Relaxed surfaces of Te3Lu (P21/m)

Miller indices refer to the conventional cell with roughly a = 7.7 Å, b = 4.2 Å, c = 25.1 Å, beta = 91.5°. A slab's termination, or an adsorbate's site, needn't be the most stable one. Unless it was free, the lattice is the bulk crystal's, which may come from another functional.

A (001) slab (6 Lu and 18 Te atoms), relaxed in r2SCAN+D4 with the first 12 atoms held:
24
Lattice="4.1626 0 0 0 7.6512 0 0 0 37.1557" pbc="T T F"
Lu 3.122 4.986 12.783
Te 3.122 2.32 14.31
Te 1.041 6.431 14.377
Te 1.041 4.582 16.474
Te 3.122 0.988 16.696
Te 3.122 5.63 18.455
Te 1.041 2.022 18.701
Te 1.041 6.663 20.459
Te 3.122 3.069 20.682
Te 3.122 1.221 22.779
Te 1.041 5.331 22.846
Lu 1.041 2.665 24.373
Te 1.041 0.923 7.612
Te 3.122 4.691 7.618
Lu 3.122 2.203 9.202
Lu 1.041 6.075 9.194
Te 1.041 3.554 11.13
Te 3.122 7.352 11.076
Te 3.122 4.097 26.026
Te 1.041 0.3 26.08
Lu 3.122 1.576 27.962
Lu 1.041 5.448 27.953
Te 1.041 2.96 29.538
Te 3.122 6.728 29.544
